Relaxed surfaces of NMn4Ni2Cu2 (I4/mmm)

Miller indices refer to the conventional cell with roughly a = 3.8 Å, c = 14.3 Å. A slab's termination, or an adsorbate's site, needn't be the most stable one. Unless it was free, the lattice is the bulk crystal's, which may come from another functional.

A (001) slab (4 Cu, 8 Mn, 2 N and 4 Ni atoms, net moment 1.4 μB), relaxed in r2SCAN with the first 9 atoms held:
18
Lattice="3.892 0 0 0 3.892 0 0 0 26.4764" pbc="T T F"
Mn 0 0 10.346
Ni 1.946 1.946 10.464
N 0 0 12.313
Mn 1.946 0 12.313
Mn 0 1.946 12.313
Ni 1.946 1.946 14.163
Mn 0 0 14.28
Cu 1.946 0 15.825
Cu 0 1.946 15.825
Mn 1.946 1.946 7.073
Ni 0 0 7.347
Cu 1.946 0 8.776
Cu 0 1.946 8.776
Mn 1.946 1.946 17.361
Ni 0 0 17.486
Mn 1.946 0 19.152
Mn 0 1.946 19.152
N 1.946 1.946 19.383

A (100) slab (12 Cu, 24 Mn, 6 N and 12 Ni atoms, net moment 1.7 μB), relaxed in r2SCAN:
54
Lattice="3.892 0 0 0 14.0461 0 0 0 24.01" pbc="T T F"
N 0 0 7.006
Mn 1.946 7.023 7.009
Mn 1.946 0 7.097
Mn 0 2.009 7.152
Cu 1.946 3.607 7.247
Cu 1.946 10.439 7.247
Mn 0 12.037 7.152
Ni 0 5.142 7.388
Ni 0 8.904 7.388
Mn 0 0 9
Ni 1.946 1.834 9.045
Ni 1.946 12.213 9.045
Mn 1.946 5.09 9.133
Mn 0 7.023 9.093
N 1.946 7.023 9.142
Mn 1.946 8.956 9.133
Cu 0 3.49 9.152
Cu 0 10.556 9.152
N 0 0 10.966
Mn 1.946 0 10.97
Cu 1.946 3.501 11.028
Cu 1.946 10.545 11.028
Mn 0 1.953 11.053
Ni 0 5.193 11.066
Mn 1.946 7.023 11.075
Ni 0 8.854 11.066
Mn 0 12.093 11.053
Mn 0 0 12.935
Ni 1.946 1.83 12.944
Ni 1.946 12.216 12.944
Cu 0 3.522 12.982
Mn 1.946 5.07 12.957
Mn 0 7.023 13.04
N 1.946 7.023 13.044
Mn 1.946 8.976 12.957
Cu 0 10.524 12.982
N 0 0 14.868
Mn 1.946 0 14.917
Mn 0 1.933 14.877
Cu 1.946 3.533 14.858
Cu 1.946 10.513 14.858
Mn 0 12.113 14.877
Ni 0 5.19 14.965
Mn 1.946 7.023 15.01
Ni 0 8.857 14.965
Ni 1.946 1.881 16.622
Ni 1.946 12.165 16.622
Cu 0 3.416 16.763
Cu 0 10.63 16.763
Mn 1.946 5.014 16.858
Mn 0 7.023 16.913
Mn 1.946 9.032 16.858
Mn 0 0 17.001
N 1.946 7.023 17.004

A (101) slab (12 Cu, 24 Mn, 6 N and 12 Ni atoms, net moment 3 μB), relaxed in r2SCAN:
54
Lattice="3.892 0 0 0 14.5753 0 0 0 25.532" pbc="T T F"
Mn 0 1.321 7.192
Ni 0 9.69 7.861
Ni 1.946 2.403 8.148
Cu 1.946 11.096 8.119
Mn 0 12.552 8.267
Cu 0 3.736 8.481
Mn 1.946 5.184 8.742
N 0 14.469 8.772
Mn 0 7.224 8.912
Mn 1.946 14.531 8.884
N 1.946 7.12 8.982
Mn 1.946 9.037 9.371
Mn 0 1.667 9.832
Cu 0 10.692 9.972
Ni 1.946 12.271 10.305
Cu 1.946 3.311 10.369
Ni 0 5.044 10.587
Mn 0 13.786 10.71
Mn 1.946 6.836 10.926
Ni 1.946 1.034 11.356
Ni 0 8.587 11.39
Cu 1.946 10.148 11.623
Cu 0 2.933 11.989
Mn 0 11.459 12.299
Mn 1.946 4.517 12.489
N 0 13.363 12.658
Mn 1.946 13.363 12.663
Mn 0 6.422 12.869
N 1.946 6.422 12.874
Mn 0 0.692 13.043
Mn 1.946 8.325 13.233
Cu 1.946 2.276 13.543
Cu 0 9.637 13.909
Ni 1.946 11.197 14.143
Ni 0 4.175 14.176
Mn 0 12.949 14.606
Mn 1.946 5.999 14.822
Ni 1.946 0.166 14.945
Cu 0 1.899 15.163
Ni 0 7.514 15.227
Cu 1.946 9.093 15.56
Mn 1.946 3.542 15.7
Mn 0 10.747 16.161
N 0 12.664 16.55
Mn 0 5.254 16.648
Mn 1.946 12.561 16.62
Mn 0 0.025 16.79
N 1.946 5.316 16.76
Cu 1.946 1.474 17.051
Mn 1.946 7.232 17.265
Ni 0 2.807 17.384
Cu 0 8.689 17.413
Ni 1.946 10.094 17.671
Mn 1.946 3.889 18.34

A (114) slab (12 Cu, 24 Mn, 6 N and 12 Ni atoms, net moment 3.6 μB), relaxed in r2SCAN with the first 18 atoms held:
54
Lattice="5.5041 0 0 2.7521 8.9229 0 0 0 26.3239" pbc="T T F"
Mn 5.504 6.112 11.472
Ni 2.752 6.204 11.545
Cu 1.376 4.048 11.603
Cu 4.128 4.048 11.603
Mn 4.128 8.509 11.603
Mn 6.88 8.509 11.603
Ni 2.752 1.891 11.66
Mn 5.504 1.983 11.733
N 5.504 7.66 12.686
Mn 2.752 4.414 13.638
Ni 5.504 4.507 13.711
Ni 5.504 0.193 13.827
Cu 1.376 2.35 13.769
Cu 4.128 2.35 13.769
Mn 4.128 6.811 13.769
Mn 6.88 6.811 13.769
Mn 2.752 0.286 13.899
N 2.752 5.963 14.852
Mn 2.752 0.408 7.169
Mn 1.316 2.971 7.243
Mn 4.188 2.971 7.243
Mn 5.504 5.25 7.335
Cu 4.024 7.311 7.329
Cu 6.984 7.311 7.329
Ni 5.504 0.631 7.384
Ni 2.752 5.16 7.497
N 2.752 2.067 8.266
Mn 1.372 1.27 9.416
Mn 4.132 1.27 9.416
Mn 2.752 7.764 9.37
Ni 5.504 7.853 9.372
Ni 5.504 3.548 9.461
Cu 4.146 5.683 9.455
Cu 6.862 5.683 9.455
Mn 2.752 3.592 9.556
N 5.504 0.438 10.526
Mn 5.504 2.784 15.849
Cu 1.433 0.717 15.936
Cu 4.071 0.717 15.936
Ni 2.752 2.874 15.869
Mn 4.129 5.131 15.955
Mn 6.88 5.131 15.955
Ni 5.504 7.461 15.993
Mn 2.752 7.581 15.97
N 5.504 4.348 17.105
Ni 5.504 1.199 17.849
Ni 2.752 5.793 17.952
Cu 4.012 7.956 18.015
Cu 6.996 7.956 18.015
Mn 2.752 1.032 18.133
Mn 1.411 3.415 18.157
Mn 4.093 3.415 18.157
Mn 5.504 5.958 18.227
N 2.752 2.624 19.086
